Relaxed surfaces of Bi7Sb5Cu11S23 (Pm)

Miller indices refer to the conventional cell with roughly a = 6.2 Å, b = 11.7 Å, c = 14.3 Å, beta = 90.1°. A slab's termination, or an adsorbate's site, needn't be the most stable one. Unless it was free, the lattice is the bulk crystal's, which may come from another functional.

A (001) slab (7 Bi, 11 Cu, 23 S and 5 Sb atoms), relaxed in r2SCAN with the first 24 atoms held:
46
Lattice="6.1653 0 0 0 11.6771 0 0 0 26.6755" pbc="T T F"
Bi 1.396 3.829 10.789
Bi 1.396 7.848 10.789
Bi 1.393 0 11.045
S 3.897 3.861 11.329
S 3.897 7.816 11.329
S 3.929 0 11.421
Cu 4.565 5.839 12.343
S 0.676 5.839 12.366
Cu 4.637 1.956 12.481
Cu 4.637 9.721 12.481
S 0.749 1.999 12.652
S 0.749 9.678 12.652
Cu 1.496 5.839 14.464
S 3.756 5.839 14.469
S 3.801 1.936 14.623
S 3.801 9.741 14.623
Cu 1.532 2.018 15.002
Cu 1.532 9.659 15.002
S 0.632 0 15.615
S 0.662 4.023 15.599
S 0.662 7.655 15.599
Sb 4.42 3.896 16.138
Sb 4.42 7.781 16.138
Sb 4.45 0 16.356
S 5.251 0 7.166
S 5.238 3.884 7.16
S 5.238 7.793 7.16
Cu 1.203 3.893 7.786
Cu 1.203 7.784 7.786
Cu 1.192 0 7.87
S 2.155 1.944 8.315
S 2.145 5.839 8.328
S 2.155 9.733 8.315
Bi 4.673 5.839 8.847
Bi 4.672 1.939 8.855
Bi 4.672 9.738 8.855
Sb 1.549 1.799 17.97
Bi 1.435 5.839 18.035
Sb 1.549 9.879 17.97
S 5.325 1.878 18.35
S 5.325 9.799 18.35
Cu 4.309 3.856 18.812
Cu 4.309 7.821 18.812
S 5.288 5.839 19.071
S 2.175 3.678 19.496
S 2.175 7.999 19.496

A (001) slab with H added as an adsorbate (7 Bi, 11 Cu, 1 H, 23 S and 5 Sb atoms), relaxed in r2SCAN with the first 33 atoms held:
47
Lattice="6.1653 0 0 0 11.6771 0 0 0 26.6755" pbc="T T F"
S 5.251 0 5.916
S 5.238 3.884 5.91
S 5.238 7.793 5.91
Cu 1.203 3.893 6.536
Cu 1.203 7.784 6.536
Cu 1.192 0 6.62
S 2.155 1.944 7.065
S 2.145 5.839 7.078
S 2.155 9.733 7.065
Bi 4.672 1.939 7.605
Bi 4.673 5.839 7.597
Bi 4.672 9.738 7.605
Bi 1.396 3.829 9.539
Bi 1.396 7.848 9.539
Bi 1.393 0 9.795
S 3.897 3.861 10.079
S 3.897 7.816 10.079
S 3.929 0 10.171
S 0.676 5.839 11.116
Cu 4.565 5.839 11.093
Cu 4.637 1.956 11.231
Cu 4.637 9.721 11.231
S 0.749 1.999 11.402
S 0.749 9.678 11.402
Cu 1.496 5.839 13.214
S 3.756 5.839 13.219
S 3.801 1.936 13.373
S 3.801 9.741 13.373
Cu 1.532 2.018 13.752
Cu 1.532 9.659 13.752
S 0.662 4.023 14.349
S 0.662 7.655 14.349
S 0.632 0 14.365
Sb 4.426 3.858 14.815
Sb 4.386 7.771 14.759
Sb 4.561 0.015 15.276
H 1.989 2.065 15.858
Sb 1.514 9.579 16.561
Bi 1.426 5.616 16.749
S 5.304 1.835 17.211
S 5.352 9.769 17.171
Cu 4.316 7.754 17.409
Sb 1.572 1.573 17.475
Cu 4.302 3.828 17.564
S 5.302 5.793 17.81
S 2.187 7.842 18.156
S 2.231 3.732 18.466

A (001) slab with H added as an adsorbate (7 Bi, 11 Cu, 1 H, 23 S and 5 Sb atoms), relaxed in r2SCAN with the first 33 atoms held:
47
Lattice="6.1653 0 0 0 11.6771 0 0 0 26.6755" pbc="T T F"
S 5.251 0 5.916
S 5.238 3.884 5.91
S 5.238 7.793 5.91
Cu 1.203 3.893 6.536
Cu 1.203 7.784 6.536
Cu 1.192 0 6.62
S 2.155 1.944 7.065
S 2.145 5.839 7.078
S 2.155 9.733 7.065
Bi 4.672 1.939 7.605
Bi 4.673 5.839 7.597
Bi 4.672 9.738 7.605
Bi 1.396 3.829 9.539
Bi 1.396 7.848 9.539
Bi 1.393 0 9.795
S 3.897 3.861 10.079
S 3.897 7.816 10.079
S 3.929 0 10.171
S 0.676 5.839 11.116
Cu 4.565 5.839 11.093
Cu 4.637 1.956 11.231
Cu 4.637 9.721 11.231
S 0.749 1.999 11.402
S 0.749 9.678 11.402
Cu 1.496 5.839 13.214
S 3.756 5.839 13.219
S 3.801 1.936 13.373
S 3.801 9.741 13.373
Cu 1.532 2.018 13.752
Cu 1.532 9.659 13.752
S 0.662 4.023 14.349
S 0.662 7.655 14.349
S 0.632 0 14.365
Sb 4.411 3.871 14.795
Sb 4.385 7.789 14.754
Sb 4.573 0.052 15.32
Sb 1.529 9.621 16.548
Bi 1.435 5.67 16.724
S 5.372 9.791 17.178
S 5.258 1.825 17.267
Sb 1.562 1.658 17.413
Cu 4.325 7.786 17.403
Cu 4.299 3.859 17.524
S 5.309 5.818 17.782
S 2.196 7.879 18.141
S 2.229 3.809 18.446
H 1.443 0.955 18.982

A (001) slab with H added as an adsorbate (7 Bi, 11 Cu, 1 H, 23 S and 5 Sb atoms), relaxed in r2SCAN with the first 33 atoms held:
47
Lattice="6.1653 0 0 0 11.6771 0 0 0 26.6755" pbc="T T F"
S 5.251 0 5.916
S 5.238 3.884 5.91
S 5.238 7.793 5.91
Cu 1.203 3.893 6.536
Cu 1.203 7.784 6.536
Cu 1.192 0 6.62
S 2.155 1.944 7.065
S 2.145 5.839 7.078
S 2.155 9.733 7.065
Bi 4.672 1.939 7.605
Bi 4.673 5.839 7.597
Bi 4.672 9.738 7.605
Bi 1.396 3.829 9.539
Bi 1.396 7.848 9.539
Bi 1.393 0 9.795
S 3.897 3.861 10.079
S 3.897 7.816 10.079
S 3.929 0 10.171
S 0.676 5.839 11.116
Cu 4.565 5.839 11.093
Cu 4.637 1.956 11.231
Cu 4.637 9.721 11.231
S 0.749 1.999 11.402
S 0.749 9.678 11.402
Cu 1.496 5.839 13.214
S 3.756 5.839 13.219
S 3.801 1.936 13.373
S 3.801 9.741 13.373
Cu 1.532 2.018 13.752
Cu 1.532 9.659 13.752
S 0.662 4.023 14.349
S 0.662 7.655 14.349
S 0.632 0 14.365
Sb 4.438 3.895 14.776
Sb 4.428 7.778 14.8
Sb 4.416 11.637 15.313
Sb 1.472 1.173 16.547
Sb 1.596 9.783 16.683
Bi 1.519 5.906 16.757
S 5.329 9.783 17.103
S 5.317 1.698 17.177
Cu 4.492 3.799 17.405
Cu 4.334 7.753 17.494
S 5.398 5.815 17.817
S 2.406 3.849 18.345
S 2.246 7.986 18.328
H 2.609 4.636 19.42

A (001) slab (7 Bi, 11 Cu, 23 S and 5 Sb atoms), relaxed in r2SCAN with the first 33 atoms held:
46
Lattice="6.1653 0 0 0 11.6771 0 0 0 26.6755" pbc="T T F"
S 5.251 0 5.916
S 5.238 3.884 5.91
S 5.238 7.793 5.91
Cu 1.203 3.893 6.536
Cu 1.203 7.784 6.536
Cu 1.192 0 6.62
S 2.155 1.944 7.065
S 2.145 5.839 7.078
S 2.155 9.733 7.065
Bi 4.672 1.939 7.605
Bi 4.673 5.839 7.597
Bi 4.672 9.738 7.605
Bi 1.396 3.829 9.539
Bi 1.396 7.848 9.539
Bi 1.393 0 9.795
S 3.897 3.861 10.079
S 3.897 7.816 10.079
S 3.929 0 10.171
S 0.676 5.839 11.116
Cu 4.565 5.839 11.093
Cu 4.637 1.956 11.231
Cu 4.637 9.721 11.231
S 0.749 1.999 11.402
S 0.749 9.678 11.402
Cu 1.496 5.839 13.214
S 3.756 5.839 13.219
S 3.801 1.936 13.373
S 3.801 9.741 13.373
Cu 1.532 2.018 13.752
Cu 1.532 9.659 13.752
S 0.662 4.023 14.349
S 0.662 7.655 14.349
S 0.632 0 14.365
Sb 4.412 3.88 14.771
Sb 4.411 7.795 14.769
Sb 4.552 0.003 15.35
Sb 1.6 1.795 16.695
Sb 1.601 9.885 16.689
Bi 1.417 5.839 16.756
S 5.368 1.843 17.16
S 5.372 9.841 17.162
Cu 4.312 3.853 17.416
Cu 4.315 7.832 17.417
S 5.279 5.842 17.789
S 2.204 3.668 18.208
S 2.204 8.014 18.204

A (001) slab with S added as an adsorbate (7 Bi, 11 Cu, 24 S and 5 Sb atoms), relaxed in r2SCAN with the first 33 atoms held:
47
Lattice="6.1653 0 0 0 11.6771 0 0 0 26.6755" pbc="T T F"
S 5.251 0 5.916
S 5.238 3.884 5.91
S 5.238 7.793 5.91
Cu 1.203 3.893 6.536
Cu 1.203 7.784 6.536
Cu 1.192 0 6.62
S 2.155 1.944 7.065
S 2.145 5.839 7.078
S 2.155 9.733 7.065
Bi 4.672 1.939 7.605
Bi 4.673 5.839 7.597
Bi 4.672 9.738 7.605
Bi 1.396 3.829 9.539
Bi 1.396 7.848 9.539
Bi 1.393 0 9.795
S 3.897 3.861 10.079
S 3.897 7.816 10.079
S 3.929 0 10.171
S 0.676 5.839 11.116
Cu 4.565 5.839 11.093
Cu 4.637 1.956 11.231
Cu 4.637 9.721 11.231
S 0.749 1.999 11.402
S 0.749 9.678 11.402
Cu 1.496 5.839 13.214
S 3.756 5.839 13.219
S 3.801 1.936 13.373
S 3.801 9.741 13.373
Cu 1.532 2.018 13.752
Cu 1.532 9.659 13.752
S 0.662 4.023 14.349
S 0.662 7.655 14.349
S 0.632 0 14.365
Sb 4.424 3.866 14.766
Sb 4.424 7.811 14.766
Sb 4.642 0 15.491
Bi 1.487 5.839 16.809
Sb 1.701 1.857 16.891
Sb 1.701 9.82 16.891
S 5.396 1.859 17.24
S 5.396 9.818 17.24
Cu 4.353 3.849 17.502
Cu 4.353 7.828 17.502
S 5.327 5.839 17.802
S 2.264 3.761 18.391
S 2.264 7.916 18.391
S 2.127 0 18.474

A (001) slab (7 Bi, 11 Cu, 23 S and 5 Sb atoms), relaxed in HSE06+D4 with the first 33 atoms held:
46
Lattice="6.1653 0 0 0 11.6771 0 0 0 26.6755" pbc="T T F"
S 5.251 0 5.916
S 5.238 3.884 5.91
S 5.238 7.793 5.91
Cu 1.203 3.893 6.536
Cu 1.203 7.784 6.536
Cu 1.192 0 6.62
S 2.155 1.944 7.065
S 2.145 5.839 7.078
S 2.155 9.733 7.065
Bi 4.672 1.939 7.605
Bi 4.673 5.839 7.597
Bi 4.672 9.738 7.605
Bi 1.396 3.829 9.539
Bi 1.396 7.848 9.539
Bi 1.393 0 9.795
S 3.897 3.861 10.079
S 3.897 7.816 10.079
S 3.929 0 10.171
S 0.676 5.839 11.116
Cu 4.565 5.839 11.093
Cu 4.637 1.956 11.231
Cu 4.637 9.721 11.231
S 0.749 1.999 11.402
S 0.749 9.678 11.402
Cu 1.496 5.839 13.214
S 3.756 5.839 13.219
S 3.801 1.936 13.373
S 3.801 9.741 13.373
Cu 1.532 2.018 13.752
Cu 1.532 9.659 13.752
S 0.662 4.023 14.349
S 0.662 7.655 14.349
S 0.632 0 14.365
Sb 4.415 3.879 14.721
Sb 4.415 7.798 14.721
Sb 4.546 0 15.282
Sb 1.589 1.805 16.625
Bi 1.417 5.839 16.627
Sb 1.589 9.872 16.625
S 5.378 1.828 17.053
S 5.378 9.849 17.053
Cu 4.292 3.834 17.401
Cu 4.292 7.843 17.401
S 5.293 5.839 17.617
S 2.144 3.674 18.109
S 2.144 8.003 18.109

A (001) slab with H added as an adsorbate (7 Bi, 11 Cu, 1 H, 23 S and 5 Sb atoms), relaxed in HSE06+D4 with the first 33 atoms held:
47
Lattice="6.1653 0 0 0 11.6771 0 0 0 26.6755" pbc="T T F"
S 5.251 0 5.916
S 5.238 3.884 5.91
S 5.238 7.793 5.91
Cu 1.203 3.893 6.536
Cu 1.203 7.784 6.536
Cu 1.192 0 6.62
S 2.155 1.944 7.065
S 2.145 5.839 7.078
S 2.155 9.733 7.065
Bi 4.672 1.939 7.605
Bi 4.673 5.839 7.597
Bi 4.672 9.738 7.605
Bi 1.396 3.829 9.539
Bi 1.396 7.848 9.539
Bi 1.393 0 9.795
S 3.897 3.861 10.079
S 3.897 7.816 10.079
S 3.929 0 10.171
S 0.676 5.839 11.116
Cu 4.565 5.839 11.093
Cu 4.637 1.956 11.231
Cu 4.637 9.721 11.231
S 0.749 1.999 11.402
S 0.749 9.678 11.402
Cu 1.496 5.839 13.214
S 3.756 5.839 13.219
S 3.801 1.936 13.373
S 3.801 9.741 13.373
Cu 1.532 2.018 13.752
Cu 1.532 9.659 13.752
S 0.662 4.023 14.349
S 0.662 7.655 14.349
S 0.632 0 14.365
Sb 4.376 7.767 14.713
Sb 4.443 3.846 14.795
Sb 4.539 0.01 15.179
H 2.072 2.146 15.757
Sb 1.445 9.39 16.489
Bi 1.444 5.521 16.675
S 5.321 1.871 16.99
S 5.33 9.763 17.1
Sb 1.554 1.517 17.279
Cu 4.275 7.757 17.411
Cu 4.244 3.774 17.645
S 5.277 5.748 17.562
S 2.117 7.741 18.129
S 2.123 3.634 18.406

A (001) slab with H added as an adsorbate (7 Bi, 11 Cu, 1 H, 23 S and 5 Sb atoms), relaxed in HSE06+D4 with the first 33 atoms held:
47
Lattice="6.1653 0 0 0 11.6771 0 0 0 26.6755" pbc="T T F"
S 5.251 0 5.916
S 5.238 3.884 5.91
S 5.238 7.793 5.91
Cu 1.203 3.893 6.536
Cu 1.203 7.784 6.536
Cu 1.192 0 6.62
S 2.155 1.944 7.065
S 2.145 5.839 7.078
S 2.155 9.733 7.065
Bi 4.672 1.939 7.605
Bi 4.673 5.839 7.597
Bi 4.672 9.738 7.605
Bi 1.396 3.829 9.539
Bi 1.396 7.848 9.539
Bi 1.393 0 9.795
S 3.897 3.861 10.079
S 3.897 7.816 10.079
S 3.929 0 10.171
S 0.676 5.839 11.116
Cu 4.565 5.839 11.093
Cu 4.637 1.956 11.231
Cu 4.637 9.721 11.231
S 0.749 1.999 11.402
S 0.749 9.678 11.402
Cu 1.496 5.839 13.214
S 3.756 5.839 13.219
S 3.801 1.936 13.373
S 3.801 9.741 13.373
Cu 1.532 2.018 13.752
Cu 1.532 9.659 13.752
S 0.662 4.023 14.349
S 0.662 7.655 14.349
S 0.632 0 14.365
Sb 4.442 3.898 14.716
Sb 4.436 7.791 14.762
Sb 4.424 11.634 15.244
Sb 1.456 1.12 16.54
Bi 1.504 5.894 16.63
Sb 1.596 9.763 16.621
S 5.333 9.774 16.962
S 5.317 1.65 17.102
Cu 4.469 3.773 17.37
Cu 4.298 7.77 17.502
S 5.389 5.817 17.644
S 2.328 3.799 18.184
S 2.165 7.983 18.249
H 2.424 4.529 19.313

A (001) slab with S added as an adsorbate (7 Bi, 11 Cu, 24 S and 5 Sb atoms), relaxed in HSE06+D4 with the first 33 atoms held:
47
Lattice="6.1653 0 0 0 11.6771 0 0 0 26.6755" pbc="T T F"
S 5.251 0 5.916
S 5.238 3.884 5.91
S 5.238 7.793 5.91
Cu 1.203 3.893 6.536
Cu 1.203 7.784 6.536
Cu 1.192 0 6.62
S 2.155 1.944 7.065
S 2.145 5.839 7.078
S 2.155 9.733 7.065
Bi 4.672 1.939 7.605
Bi 4.673 5.839 7.597
Bi 4.672 9.738 7.605
Bi 1.396 3.829 9.539
Bi 1.396 7.848 9.539
Bi 1.393 0 9.795
S 3.897 3.861 10.079
S 3.897 7.816 10.079
S 3.929 0 10.171
S 0.676 5.839 11.116
Cu 4.565 5.839 11.093
Cu 4.637 1.956 11.231
Cu 4.637 9.721 11.231
S 0.749 1.999 11.402
S 0.749 9.678 11.402
Cu 1.496 5.839 13.214
S 3.756 5.839 13.219
S 3.801 1.936 13.373
S 3.801 9.741 13.373
Cu 1.532 2.018 13.752
Cu 1.532 9.659 13.752
S 0.662 4.023 14.349
S 0.662 7.655 14.349
S 0.632 0 14.365
Sb 4.436 3.864 14.709
Sb 4.436 7.813 14.709
Sb 4.63 0 15.422
Sb 1.675 1.866 16.739
Bi 1.48 5.839 16.682
Sb 1.675 9.811 16.739
S 5.397 1.826 17.117
S 5.397 9.851 17.117
Cu 4.324 3.818 17.431
Cu 4.324 7.859 17.431
S 5.307 5.839 17.586
S 2.16 0 18.273
S 2.193 3.74 18.257
S 2.193 7.937 18.257
